Relaxed structures from a DFT study of interstitial Al in In4AsP3 (P-43m)

They can include metastable forms and reference structures, such as a clean host or a free molecule. Learned potentials proposed many of the starting structures, and made any amorphous part.

A periodic cell (In4AsP3), relaxed in r2SCAN+rVV10:
{"group": "P-43m", "cell": {"a": 5.934}, "sites": [["As", "1a", 0, 0, 0], ["In", "4e", 0.2539, 0.2539, 0.2539], ["P", "3c", 0, 0.5, 0.5]]}

A periodic cell (1 Al, 6 As, 24 In and 18 P atoms, charge +3), relaxed in r2SCAN+rVV10:
49
Lattice="-5.9341 -5.9341 5.9341 -5.9341 5.9341 5.9341 -5.9341 0 -11.8683" pbc="T T T"
In -7.485 1.496 -7.459
As -5.884 0.068 -5.989
P -8.937 2.949 -5.962
As -11.853 -0.045 -5.916
P -8.824 -3.036 -5.842
In -10.382 1.503 -4.455
In -10.571 -4.408 -4.419
In -7.43 -1.311 -4.436
P -2.978 -0.033 -2.985
P -11.846 3.027 -3.036
P -11.942 -2.908 -2.924
P -8.934 0.062 -2.933
P -5.905 2.956 -2.932
In -13.343 1.517 -1.667
In -10.311 -1.548 -1.547
In -4.38 -1.511 -1.479
In -7.409 1.501 -1.489
In -10.377 4.399 -1.495
In -7.467 -4.404 -1.317
As -11.887 0.043 0.038
As -5.935 -0.042 -0.017
P -8.836 3.02 -0.032
P -8.931 -2.902 0.083
In -10.353 -4.429 1.542
In -13.368 -1.669 1.496
In -1.556 -1.496 1.46
Al -13.355 1.491 1.491
In -10.179 1.517 1.494
In -4.438 1.473 1.499
In -7.396 4.427 1.544
In -7.388 -1.496 1.561
P -14.777 0.091 2.891
P -11.955 2.899 2.89
P -5.935 -3.015 2.999
P -8.86 -0.005 3.001
P -2.973 -0.031 2.969
P -5.905 2.95 2.966
In -7.498 -4.436 4.431
In -10.348 -1.493 4.433
In -4.452 -1.512 4.402
In -7.38 1.494 4.433
P -8.935 -2.983 5.937
P -8.894 2.914 5.91
As -5.972 5.915 5.892
As -11.846 -0.017 5.955
In -7.493 -1.504 7.409
In -10.368 1.518 7.44
P -8.921 -0.002 8.883
In -10.362 -1.499 10.347

A periodic cell (1 Al, 6 As, 24 In and 18 P atoms, charge +1), relaxed in r2SCAN+rVV10:
49
Lattice="-5.9341 -5.9341 5.9341 -5.9341 5.9341 5.9341 -5.9341 0 -11.8683" pbc="T T T"
In -7.469 1.521 -7.451
In -10.356 -1.483 -7.424
As -5.897 0.067 -5.972
P -8.874 -2.99 -5.86
P -8.951 2.936 -5.944
In -10.529 -4.416 -4.402
In -7.444 -1.319 -4.424
In -10.419 1.511 -4.421
P -5.999 -2.988 -3.003
P -11.893 3.001 -2.983
P -11.936 -2.898 -2.947
P -2.964 0.012 -2.937
P -8.948 0.068 -2.922
P -5.92 2.938 -2.932
In -13.4 1.502 -1.618
In -10.346 -1.537 -1.511
In -4.451 -1.485 -1.503
In -7.447 1.526 -1.465
In -10.369 4.412 -1.511
In -7.454 -4.424 -1.353
As -11.886 0.012 0.023
As -5.952 0.009 0.012
P -8.876 3.025 0.013
P -8.912 -2.924 0.06
In -10.34 -4.431 1.536
In -13.382 -1.644 1.505
In -1.54 -1.475 1.49
Al -13.372 1.509 1.502
In -10.236 1.514 1.525
In -4.441 1.496 1.515
In -7.425 -1.467 1.556
In -7.43 4.452 1.562
P -14.807 0.038 2.936
P -5.926 -2.932 2.984
P -8.895 -0.013 3.033
P -2.973 0.01 2.97
P -5.943 2.953 2.977
In -7.442 -4.394 4.422
In -4.446 4.415 4.42
In -10.365 -1.524 4.452
In -7.459 1.541 4.46
P -8.917 -2.983 5.947
As -5.956 0.011 5.929
P -8.931 3.004 5.939
As -5.962 5.921 5.896
As -11.843 -0.022 5.976
In -7.487 -1.473 7.407
In -10.38 1.552 7.444
P -8.959 -0.01 8.878

A periodic cell (1 Al, 6 As, 24 In and 18 P atoms, charge +2, atomic moments summing to 0.5 μB), relaxed in r2SCAN+rVV10:
49
Lattice="-5.9341 -5.9341 5.9341 -5.9341 5.9341 5.9341 -5.9341 0 -11.8683" pbc="T T T"
In -7.472 1.503 -7.459
As -5.883 0.059 -5.989
P -8.939 2.937 -5.957
P -8.841 -3.021 -5.863
As -11.864 -0.031 -5.931
In -10.55 -4.411 -4.422
In -7.429 -1.323 -4.439
In -10.395 1.497 -4.445
P -2.967 -0.022 -2.967
P -11.857 3.012 -3.018
P -11.932 -2.907 -2.937
P -8.933 0.057 -2.934
P -5.907 2.938 -2.937
In -13.357 1.506 -1.654
In -10.327 -1.538 -1.529
In -4.415 -1.512 -1.501
In -7.419 1.501 -1.481
In -10.354 4.41 -1.518
In -7.452 -4.416 -1.334
As -11.881 0.024 0.028
As -5.935 -0.029 -0.006
P -8.845 3.02 -0.02
P -8.92 -2.919 0.066
In -10.342 -4.44 1.534
In -13.369 -1.665 1.497
In -1.543 -1.492 1.469
Al -13.357 1.497 1.492
In -10.193 1.512 1.499
In -4.436 1.478 1.502
In -7.403 4.43 1.549
In -7.4 -1.493 1.552
P -14.782 0.068 2.903
P -11.934 2.915 2.904
P -5.926 -2.984 2.988
P -8.869 -0.015 3.009
P -2.969 -0.017 2.964
P -5.917 2.943 2.972
In -7.471 -4.421 4.42
In -10.353 -1.511 4.433
In -4.428 -1.511 4.417
In -7.411 1.505 4.445
In -4.43 4.423 4.413
P -8.925 -2.988 5.935
P -8.906 2.951 5.917
As -5.966 5.913 5.887
As -11.837 -0.025 5.963
In -7.487 -1.499 7.405
In -10.365 1.53 7.438
P -8.931 -0.01 8.876

A periodic cell (1 Al, 12 As, 48 In and 36 P atoms, charge +3), relaxed in r2SCAN+rVV10:
97
Lattice="5.9341 11.8683 5.9341 5.9341 5.9341 -11.8683 -5.9341 11.8683 -5.9341" pbc="T T T"
In 1.297 19.331 -16.288
In 1.478 16.248 -13.354
In 4.433 25.301 -13.36
In 4.422 19.327 -13.167
P 2.957 8.917 -11.862
As 0.008 11.887 -11.883
P 3.011 14.844 -11.887
As 0.03 17.843 -11.898
As 5.904 23.721 -11.892
As 5.957 11.858 -11.835
As 5.972 17.779 -11.825
P 2.93 20.819 -11.819
In 4.387 10.385 -10.362
In 1.512 13.394 -10.401
In 7.433 13.429 -10.364
In -1.491 16.32 -10.412
In 4.421 16.305 -10.336
In 1.501 19.317 -10.327
In 7.449 19.328 -10.33
In 4.43 22.252 -10.323
P 2.958 5.955 -8.897
P 5.885 8.959 -8.858
P 2.949 11.909 -8.891
P 8.866 11.936 -8.859
P 0.035 14.883 -8.943
P 5.934 14.857 -8.892
P 2.972 17.815 -8.892
P 8.903 17.813 -8.893
P 5.934 20.778 -8.894
P 2.977 23.765 -8.893
P 5.952 26.712 -8.941
In -1.491 13.38 -7.629
In 1.56 10.304 -7.502
In 4.393 7.454 -7.433
In 7.435 10.389 -7.429
In 4.454 13.382 -7.445
In 1.518 16.312 -7.443
In 7.442 16.319 -7.431
In 4.432 19.323 -7.436
In 10.335 19.333 -7.442
In 7.437 22.236 -7.443
In 1.523 22.253 -7.443
In 4.441 25.271 -7.447
P 3.006 14.872 -5.958
As 11.829 17.78 -5.968
As 0.039 17.862 -5.968
P 2.979 2.986 -5.947
P 2.955 8.913 -5.898
As -0.04 11.915 -5.893
As 5.94 11.887 -5.925
P 8.893 14.855 -5.924
As 5.94 17.826 -5.932
P 2.974 20.784 -5.942
P -2.89 14.779 -5.847
In 4.44 22.242 -4.462
In 1.507 7.407 -4.424
In -1.495 10.174 -4.442
In 4.459 10.369 -4.433
Al -1.489 13.365 -4.443
In 1.693 13.372 -4.437
In 7.451 13.389 -4.422
In 4.465 16.313 -4.426
In 10.334 16.31 -4.417
In -1.512 16.525 -4.421
In 7.437 19.328 -4.424
In 1.52 19.355 -4.423
P 0.009 2.955 -2.964
P 3.008 5.93 -2.963
P 5.94 8.919 -2.958
P -2.887 11.961 -3.045
P -0.087 14.774 -3.045
P 5.945 14.844 -2.969
P 2.956 17.792 -2.996
P 0.003 20.791 -2.969
P 5.905 20.779 -2.959
P 2.946 23.725 -3.008
P 0.034 8.866 -2.934
P 3.01 11.851 -2.936
In 1.474 4.472 -1.558
In -1.497 7.399 -1.508
In 4.421 7.488 -1.51
In 1.517 10.37 -1.505
In 4.465 13.393 -1.5
In 1.556 16.334 -1.468
In 7.445 16.303 -1.516
In 4.425 19.277 -1.514
In 1.509 22.242 -1.518
P 2.973 8.927 0.008
As 5.945 11.872 -0.001
P 2.968 14.817 -0.004
As 5.936 17.792 -0.002
P 2.935 20.733 -0.034
In 4.432 10.392 1.511
In 7.443 13.399 1.472
In 4.429 16.299 1.503
In 1.501 19.268 1.493
P 2.97 17.792 2.962

A periodic cell (12 As, 48 In and 36 P atoms), relaxed in r2SCAN+rVV10:
96
Lattice="5.9341 11.8683 5.9341 5.9341 5.9341 -11.8683 -5.9341 11.8683 -5.9341" pbc="T T T"
P 0 14.835 -14.835
In 1.507 16.296 -13.376
P 2.967 8.901 -11.868
As 0 11.867 -11.868
P 2.967 14.835 -11.868
As 0.001 17.802 -11.868
P 2.967 20.769 -11.868
In 4.427 10.362 -10.362
In 1.507 13.376 -10.361
In -1.507 16.296 -10.362
In 4.426 16.296 -10.362
In 1.507 19.31 -10.361
In 4.427 22.23 -10.362
P 2.967 5.933 -8.9
P 0 8.901 -8.901
P 5.934 8.901 -8.901
P -2.966 11.868 -8.901
P 2.967 11.867 -8.9
P 0 14.835 -8.901
P 5.935 14.835 -8.901
P 2.967 17.802 -8.9
P 5.934 20.769 -8.901
P 2.968 23.736 -8.901
In 4.427 7.442 -7.442
In 1.507 10.362 -7.441
In 7.441 10.362 -7.442
In -1.507 13.376 -7.442
In 4.426 13.376 -7.442
In 1.506 16.296 -7.442
In 7.441 16.296 -7.442
In 4.427 19.311 -7.442
In 1.507 22.23 -7.442
In 7.441 22.23 -7.442
In 4.426 25.245 -7.442
P 2.967 2.967 -5.934
As 0 5.934 -5.933
P -2.967 8.901 -5.934
P 2.967 8.9 -5.934
As -5.933 11.867 -5.933
As 0.001 11.868 -5.933
As 5.934 11.867 -5.934
P -2.967 14.835 -5.934
P 2.967 14.835 -5.934
P 8.901 14.835 -5.934
As 0 17.802 -5.933
As 5.935 17.802 -5.933
P 2.967 20.769 -5.934
In 1.507 7.442 -4.427
In -1.508 10.362 -4.428
In 4.427 10.362 -4.428
In -4.427 13.376 -4.427
In 1.508 13.376 -4.427
In 7.441 13.376 -4.427
In -1.508 16.296 -4.428
In 4.427 16.296 -4.428
In 10.36 16.296 -4.428
In 1.507 19.31 -4.427
In 7.442 19.31 -4.426
In 4.427 22.23 -4.428
P 0 2.967 -2.967
P -2.966 5.933 -2.966
P 2.967 5.933 -2.967
P 0 8.9 -2.967
P 5.934 8.901 -2.967
P -2.966 11.867 -2.966
P 2.968 11.867 -2.967
P 0 14.835 -2.967
P 5.934 14.835 -2.967
P -2.966 17.801 -2.966
P 2.968 17.801 -2.966
P 0 20.769 -2.967
In 1.507 4.428 -1.508
In -1.507 7.442 -1.508
In 4.427 7.442 -1.508
In 1.507 10.362 -1.508
In -1.507 13.376 -1.508
In 4.427 13.376 -1.508
In 1.506 16.296 -1.508
In 7.44 16.296 -1.508
In -1.507 19.31 -1.508
In 4.427 19.311 -1.508
In 1.507 22.23 -1.508
As 0 5.933 0.001
P 2.967 8.9 0
As 0.001 11.867 0.001
As 5.935 11.868 0.001
P 2.967 14.835 0
As 0 17.801 0.001
In 1.507 7.441 1.507
In 4.426 10.362 1.506
In 1.507 13.376 1.507
In 7.442 13.376 1.507
In 4.427 16.296 1.506
In 1.507 19.31 1.507
P 2.967 11.867 2.968
In 4.427 13.376 4.426

A periodic cell (1 Al, 12 As, 48 In and 36 P atoms, charge +1), relaxed in r2SCAN+rVV10:
97
Lattice="5.9341 11.8683 5.9341 5.9341 5.9341 -11.8683 -5.9341 11.8683 -5.9341" pbc="T T T"
In 1.339 19.314 -16.287
In 4.423 13.342 -13.359
In 1.51 16.277 -13.381
In 4.434 25.269 -13.346
In 4.42 19.315 -13.207
P 2.982 14.831 -11.872
As 0.013 17.805 -11.881
As 5.924 23.72 -11.873
As 5.961 17.773 -11.825
P 2.931 20.8 -11.816
In 4.404 10.377 -10.368
In 1.519 13.371 -10.387
In 7.423 13.395 -10.368
In -1.511 16.313 -10.388
In 7.421 25.212 -10.353
In 4.414 16.28 -10.342
In 1.487 19.298 -10.335
In 7.457 19.317 -10.343
In 4.428 22.246 -10.332
P 2.96 5.933 -8.892
P 5.883 8.933 -8.864
P 2.964 11.88 -8.901
P 8.871 11.919 -8.863
P 5.937 14.84 -8.896
P 0.024 14.861 -8.945
P 2.964 17.798 -8.896
P 8.902 17.795 -8.898
P 5.932 20.764 -8.899
P 2.96 23.742 -8.889
P 8.9 23.724 -8.9
P 5.93 26.692 -8.902
In -1.498 13.368 -7.591
In 1.539 10.321 -7.478
In 4.448 13.366 -7.454
In 10.347 19.314 -7.452
In 4.402 7.432 -7.419
In 7.435 10.367 -7.433
In 1.507 16.292 -7.442
In 7.444 16.295 -7.437
In 4.43 19.303 -7.443
In 1.51 22.229 -7.437
In 7.439 22.222 -7.443
In 4.423 25.245 -7.437
P 3.007 14.857 -5.958
As 0.029 17.846 -5.958
As 11.827 17.767 -5.956
P 2.965 2.967 -5.934
P 2.96 8.897 -5.914
As -0.006 11.87 -5.926
As 5.933 11.87 -5.928
P -2.921 14.789 -5.883
P 8.889 14.836 -5.92
As 5.942 17.807 -5.94
P 2.976 20.767 -5.944
P 8.9 20.767 -5.934
As 5.938 23.736 -5.942
In 4.442 22.215 -4.45
In 1.514 7.411 -4.428
In -1.502 10.206 -4.433
In 4.446 10.347 -4.432
Al -1.483 13.351 -4.449
In 1.656 13.366 -4.432
In 7.437 13.372 -4.418
In 4.452 16.308 -4.424
In 10.341 16.279 -4.404
In -1.513 16.463 -4.418
In 1.528 19.331 -4.418
In 7.446 19.305 -4.431
P 2.978 5.928 -2.964
P 5.934 8.904 -2.956
P -2.92 11.917 -3.012
P -0.049 14.789 -3.011
P 5.932 14.831 -2.964
P 2.969 17.796 -2.979
P -0.001 20.768 -2.964
P 5.93 20.757 -2.975
P 2.947 23.707 -3.006
P 0.023 8.854 -2.937
P 3.006 11.841 -2.939
In 1.511 4.42 -1.518
In 4.414 7.459 -1.516
In 1.507 10.356 -1.506
In 4.443 13.382 -1.486
In 1.518 16.293 -1.508
In 7.437 16.289 -1.506
In 4.437 19.282 -1.52
In 1.509 22.223 -1.508
As 0.012 5.919 0.006
P 2.966 8.904 0.005
As 5.935 11.858 0.002
P 2.967 14.829 0.004
As 5.932 17.788 0.004
P 2.941 20.719 -0.023
In 4.428 10.362 1.511
In 7.427 13.381 1.492
In 4.425 16.286 1.511
P 5.933 14.826 2.968

A periodic cell (1 Al, 12 As, 48 In and 36 P atoms, charge +2, atomic moments summing to 0.5 μB), relaxed in r2SCAN+rVV10:
97
Lattice="5.9341 11.8683 5.9341 5.9341 5.9341 -11.8683 -5.9341 11.8683 -5.9341" pbc="T T T"
In 1.317 19.326 -16.289
In 4.432 13.34 -13.367
In 1.5 16.273 -13.373
In 4.433 25.287 -13.353
In 4.422 19.325 -13.184
P 2.963 8.911 -11.867
As 0.006 11.88 -11.88
P 2.998 14.843 -11.883
As 0.021 17.83 -11.891
As 5.913 23.723 -11.883
As 5.952 11.857 -11.846
As 5.966 17.78 -11.825
P 2.931 20.814 -11.819
In 4.395 10.383 -10.362
In 1.516 13.388 -10.396
In 7.429 13.415 -10.364
In -1.5 16.317 -10.4
In 7.43 25.21 -10.365
In 4.418 16.296 -10.339
In 1.494 19.312 -10.332
In 7.454 19.326 -10.337
In 4.429 22.252 -10.327
P 2.958 5.947 -8.895
P 5.886 8.949 -8.86
P 2.955 11.901 -8.896
P 8.869 11.929 -8.861
P 0.031 14.876 -8.943
P 5.937 14.854 -8.894
P 2.969 17.812 -8.896
P 8.902 17.807 -8.898
P 5.933 20.775 -8.898
P 2.97 23.759 -8.89
P 5.943 26.706 -8.924
In -1.494 13.377 -7.611
In 1.544 10.321 -7.484
In 4.395 7.448 -7.426
In 7.435 10.383 -7.429
In 4.452 13.379 -7.45
In 1.515 16.307 -7.443
In 7.444 16.312 -7.433
In 4.431 19.317 -7.44
In 10.342 19.325 -7.448
In 1.518 22.245 -7.439
In 7.438 22.231 -7.443
In 4.434 25.262 -7.441
P 3.007 14.869 -5.959
As 11.828 17.776 -5.962
As 0.035 17.857 -5.963
P 2.971 2.979 -5.94
P 2.954 8.91 -5.903
As -0.022 11.898 -5.911
As 5.936 11.885 -5.925
P -2.904 14.787 -5.865
P 8.891 14.849 -5.923
As 5.941 17.822 -5.935
P 2.975 20.779 -5.943
In 4.442 22.23 -4.455
In 1.51 7.41 -4.423
In -1.499 10.195 -4.437
In 4.452 10.361 -4.431
Al -1.486 13.365 -4.445
In 1.677 13.374 -4.434
In 7.445 13.385 -4.418
In 4.459 16.314 -4.425
In 10.337 16.297 -4.411
In -1.51 16.497 -4.419
In 1.525 19.346 -4.42
In 7.443 19.321 -4.426
P 0.004 2.96 -2.965
P 2.996 5.931 -2.962
P 5.939 8.916 -2.957
P -2.903 11.945 -3.028
P -0.065 14.784 -3.026
P 5.937 14.841 -2.967
P 2.961 17.796 -2.988
P 0.001 20.783 -2.967
P 5.916 20.77 -2.965
P 2.948 23.718 -3.007
P 0.028 8.866 -2.936
P 3.008 11.851 -2.938
In 1.498 4.443 -1.532
In 4.419 7.477 -1.512
In 1.513 10.366 -1.505
In 4.454 13.39 -1.492
In 1.532 16.312 -1.491
In 7.441 16.298 -1.511
In 4.429 19.28 -1.517
In 1.509 22.235 -1.514
P 2.969 8.919 0.006
As 5.939 11.868 0.001
P 2.967 14.827 -0.001
As 5.934 17.793 0
P 2.939 20.731 -0.029
In 4.431 10.379 1.512
In 7.435 13.391 1.484
In 4.427 16.295 1.507
P 2.968 17.794 2.966

A periodic cell (1 Al, 6 As, 24 In and 18 P atoms, charge +1), relaxed in r2SCAN+rVV10:
49
Lattice="-5.9341 -5.9341 5.9341 -5.9341 5.9341 5.9341 -5.9341 0 -11.8683" pbc="T T T"
In -7.423 1.479 -7.439
In -10.407 4.338 -7.389
P -8.919 -2.957 -5.929
As -5.917 -0.015 -5.913
P -8.922 2.881 -5.936
In -10.43 -4.449 -4.502
In -13.322 -1.582 -4.412
In -7.471 -1.477 -4.377
In -10.418 1.479 -4.431
P -2.817 0.222 -3.155
P -8.929 0.047 -2.966
P -11.974 2.929 -3.012
P -11.809 -2.999 -2.925
P -5.988 -2.899 -2.791
P -14.702 -0.194 -2.79
In -4.215 -1.232 -1.741
In -10.314 -1.474 -1.494
In -7.442 1.497 -1.496
In -10.46 4.341 -1.525
In -13.357 1.487 -1.435
As -0.081 -0.005 -0.072
P -8.733 -2.904 -0.037
Al -5.936 -2.941 -0.043
As -5.943 -0.09 -0.013
P -8.918 2.982 0.003
As -11.834 -0.001 0.067
In -10.345 -4.302 1.401
In -7.405 4.472 1.426
In -13.372 -1.594 1.451
In -1.602 -1.483 1.486
In -4.457 1.495 1.49
In -10.444 1.636 1.571
In -7.651 -1.252 1.709
P -5.9 -2.898 2.797
P -15.02 -0.201 2.783
P -5.983 2.975 2.937
P -11.855 -2.959 2.983
P -2.975 0.044 2.963
P -9.06 0.196 3.129
In -13.636 1.305 4.184
In -7.384 -4.283 4.365
In -4.424 -1.478 4.385
In -10.424 -1.466 4.486
In -7.491 1.624 4.515
P -8.922 -2.949 5.927
As -5.986 -0.014 5.908
As -11.885 0.183 5.918
P -9.107 3.022 5.95
In -10.161 1.302 7.669

A periodic cell (1 Al, 6 As, 24 In and 18 P atoms, charge +2, atomic moments summing to 0.6 μB), relaxed in r2SCAN+rVV10:
49
Lattice="-5.9341 -5.9341 5.9341 -5.9341 5.9341 5.9341 -5.9341 0 -11.8683" pbc="T T T"
P -8.868 -0.068 -8.861
In -7.405 1.476 -7.451
In -10.313 -1.592 -7.416
In -10.349 4.332 -7.412
P -8.867 -3.056 -5.896
As -11.844 -0.1 -5.947
As -5.881 -0.052 -5.929
P -8.865 2.892 -5.903
As -11.828 5.843 -5.894
In -10.31 1.367 -4.462
In -10.359 -4.478 -4.379
In -13.357 -1.58 -4.43
In -7.447 -1.54 -4.424
In -4.541 1.585 -4.189
P -11.991 2.72 -3.087
P -11.846 -3.006 -2.954
P -14.843 -0.12 -2.957
P -2.82 -0.127 -3.025
P -8.866 -0.051 -2.909
P -6.004 3.021 -2.818
In -10.548 4.122 -1.679
In -10.332 -1.595 -1.486
In -4.33 -1.521 -1.478
In -13.413 1.355 -1.463
In -7.419 1.439 -1.42
P -8.865 -3.09 0.027
As -11.811 -0.059 0.031
As -5.899 -0.086 0.034
In -8.919 5.854 -0.049
P -8.792 3.007 0.107
In -13.372 -1.535 1.517
In -10.275 1.437 1.515
In -4.398 1.429 1.54
In -7.402 -1.605 1.553
Al -7.306 4.261 1.656
P -11.711 3.034 2.875
P -5.885 -3.031 3.003
P -8.877 -0.082 2.995
P -5.936 2.903 2.972
P -14.818 -0.056 3.053
In -13.095 1.598 4.317
In -7.36 -4.499 4.446
In -7.415 1.425 4.447
In -10.303 -1.546 4.52
P -8.868 -3.077 5.949
P -8.902 2.868 5.934
As -11.9 -0.136 6.067
In -7.475 4.37 7.424
In -10.34 1.446 7.498

A periodic cell (In4AsP3), relaxed in HSE06:
{"group": "P-43m", "cell": {"a": 5.934}, "sites": [["As", "1a", 0, 0, 0], ["In", "4e", 0.2539, 0.2539, 0.2539], ["P", "3c", 0, 0.5, 0.5]]}

A periodic cell (1 Al, 6 As, 24 In and 18 P atoms, charge +3), relaxed in HSE06:
49
Lattice="-5.9341 -5.9341 5.9341 -5.9341 5.9341 5.9341 -5.9341 0 -11.8683" pbc="T T T"
In -7.486 1.501 -7.461
As -5.895 0.065 -5.984
P -8.933 2.95 -5.96
As -11.857 -0.035 -5.914
P -8.825 -3.035 -5.844
In -10.376 1.505 -4.451
In -10.569 -4.412 -4.42
In -7.435 -1.312 -4.431
P -2.974 -0.024 -2.986
P -11.844 3.013 -3.026
P -11.933 -2.918 -2.93
P -8.93 0.061 -2.93
P -5.91 2.951 -2.935
In -13.352 1.512 -1.675
In -10.31 -1.553 -1.554
In -4.368 -1.493 -1.469
In -7.405 1.5 -1.484
In -10.387 4.389 -1.482
In -7.457 -4.41 -1.313
As -11.896 0.048 0.038
As -5.932 -0.037 -0.004
P -8.842 3.009 -0.027
P -8.932 -2.914 0.067
In -10.356 -4.427 1.539
In -13.366 -1.673 1.497
In -1.543 -1.501 1.47
Al -13.358 1.493 1.491
In -10.178 1.509 1.495
In -4.431 1.489 1.502
In -7.403 4.427 1.54
In -7.404 -1.498 1.552
P -14.773 0.092 2.894
P -11.954 2.898 2.887
P -5.937 -3.007 2.983
P -8.862 -0.006 3.001
P -2.968 -0.029 2.963
P -5.914 2.952 2.966
In -7.485 -4.429 4.427
In -10.348 -1.499 4.431
In -4.47 -1.494 4.384
In -7.389 1.502 4.434
P -8.922 -2.98 5.934
P -8.895 2.923 5.92
As -5.972 5.913 5.894
As -11.842 -0.02 5.958
In -7.485 -1.506 7.414
In -10.364 1.517 7.442
P -8.921 -0.008 8.88
In -10.364 -1.502 10.346

A periodic cell (1 Al, 6 As, 24 In and 18 P atoms, charge +2, net moment 1 μB), relaxed in HSE06:
49
Lattice="-5.9341 -5.9341 5.9341 -5.9341 5.9341 5.9341 -5.9341 0 -11.8683" pbc="T T T"
In -7.473 1.504 -7.461
As -5.895 0.055 -5.981
P -8.932 2.94 -5.956
P -8.843 -3.016 -5.867
As -11.866 -0.024 -5.927
In -10.542 -4.415 -4.424
In -7.435 -1.326 -4.431
In -10.386 1.501 -4.444
P -2.965 -0.015 -2.974
P -11.856 3 -3.012
P -11.924 -2.921 -2.942
P -8.929 0.056 -2.933
P -5.91 2.939 -2.94
In -13.363 1.503 -1.657
In -10.322 -1.546 -1.539
In -4.402 -1.499 -1.492
In -7.417 1.504 -1.48
In -10.367 4.402 -1.506
In -7.447 -4.419 -1.334
As -11.885 0.022 0.022
As -5.934 -0.022 0.002
P -8.854 3.007 -0.017
P -8.919 -2.927 0.056
In -10.346 -4.435 1.53
In -13.366 -1.664 1.498
In -7.41 -1.493 1.546
In -1.537 -1.497 1.477
Al -13.358 1.497 1.491
In -10.2 1.506 1.5
In -4.43 1.491 1.506
In -7.412 4.428 1.542
P -14.782 0.065 2.909
P -11.931 2.918 2.908
P -5.93 -2.981 2.978
P -8.871 -0.012 3.006
P -2.966 -0.016 2.96
P -5.922 2.95 2.97
In -7.464 -4.421 4.419
In -10.352 -1.51 4.432
In -4.441 -1.498 4.405
In -7.413 1.511 4.442
In -4.429 4.423 4.413
P -8.917 -2.984 5.932
P -8.904 2.952 5.924
As -5.965 5.912 5.894
As -11.838 -0.024 5.964
In -7.479 -1.503 7.411
In -10.363 1.527 7.441
P -8.927 -0.014 8.875

A periodic cell (1 Al, 6 As, 24 In and 18 P atoms, charge +1), relaxed in HSE06:
49
Lattice="-5.9341 -5.9341 5.9341 -5.9341 5.9341 5.9341 -5.9341 0 -11.8683" pbc="T T T"
In -7.472 1.522 -7.449
As -5.91 0.062 -5.963
P -8.877 -2.983 -5.876
P -8.944 2.945 -5.94
In -10.525 -4.412 -4.412
In -7.449 -1.328 -4.417
In -10.41 1.512 -4.423
P -5.989 -2.983 -2.993
P -2.963 0.013 -2.951
P -11.887 2.995 -2.986
P -11.925 -2.914 -2.945
P -8.942 0.066 -2.925
P -5.925 2.943 -2.932
In -13.395 1.504 -1.623
In -10.339 -1.538 -1.519
In -4.435 -1.474 -1.494
In -7.445 1.525 -1.465
In -10.376 4.409 -1.502
In -7.45 -4.422 -1.349
As -11.888 0.007 0.016
As -5.951 0.011 0.02
P -8.882 3.013 0.012
P -8.916 -2.932 0.054
In -10.348 -4.426 1.536
In -13.383 -1.636 1.513
In -7.43 -1.474 1.549
In -1.542 -1.481 1.496
Al -13.37 1.513 1.5
In -10.242 1.512 1.521
In -4.44 1.509 1.519
In -7.432 4.445 1.553
P -14.815 0.044 2.944
P -5.936 -2.94 2.98
P -8.894 -0.008 3.021
P -2.973 0.014 2.966
P -5.946 2.96 2.981
In -7.449 -4.398 4.424
In -10.366 -1.514 4.446
In -4.435 -1.477 4.428
In -4.444 4.42 4.423
In -7.454 1.536 4.458
P -8.918 -2.975 5.943
As -5.957 0.005 5.939
P -8.925 2.995 5.941
As -5.968 5.919 5.903
As -11.843 -0.017 5.978
In -7.482 -1.485 7.419
In -10.376 1.551 7.451
P -8.95 -0.01 8.88

A periodic cell (In4AsP3), relaxed in DD-RSH-CAM:
{"group": "P-43m", "cell": {"a": 5.934}, "sites": [["As", "1a", 0, 0, 0], ["In", "4e", 0.2539, 0.2539, 0.2539], ["P", "3c", 0, 0.5, 0.5]]}

A periodic cell (1 Al, 6 As, 24 In and 18 P atoms, charge +3), relaxed in DD-RSH-CAM:
49
Lattice="-5.9341 -5.9341 5.9341 -5.9341 5.9341 5.9341 -5.9341 0 -11.8683" pbc="T T T"
In -7.488 1.501 -7.461
As -5.892 0.065 -5.987
P -8.934 2.95 -5.96
As -11.854 -0.039 -5.914
P -8.824 -3.036 -5.842
In -10.376 1.506 -4.451
In -10.57 -4.409 -4.417
In -7.436 -1.311 -4.43
P -2.976 -0.027 -2.987
P -11.844 3.018 -3.029
P -11.937 -2.914 -2.927
P -8.931 0.062 -2.929
P -5.909 2.952 -2.933
In -13.351 1.515 -1.677
In -10.312 -1.551 -1.552
In -4.371 -1.501 -1.474
In -7.405 1.501 -1.484
In -10.382 4.391 -1.488
In -7.461 -4.406 -1.312
As -11.895 0.048 0.038
As -5.932 -0.041 -0.007
P -8.84 3.013 -0.029
P -8.934 -2.91 0.072
In -10.355 -4.427 1.541
In -13.367 -1.674 1.498
In -1.547 -1.501 1.468
Al -13.357 1.492 1.491
In -10.176 1.512 1.495
In -4.431 1.485 1.502
In -7.402 4.426 1.542
In -7.401 -1.498 1.556
P -14.772 0.094 2.892
P -11.956 2.897 2.886
P -5.936 -3.009 2.987
P -8.861 -0.005 3.002
P -2.969 -0.031 2.965
P -5.912 2.95 2.966
In -7.488 -4.43 4.426
In -10.347 -1.498 4.431
In -4.465 -1.501 4.387
In -7.387 1.5 4.434
P -8.925 -2.981 5.934
P -8.895 2.921 5.917
As -5.972 5.914 5.894
As -11.843 -0.02 5.957
In -7.488 -1.506 7.414
In -10.364 1.518 7.442
P -8.921 -0.007 8.88
In -10.363 -1.502 10.345
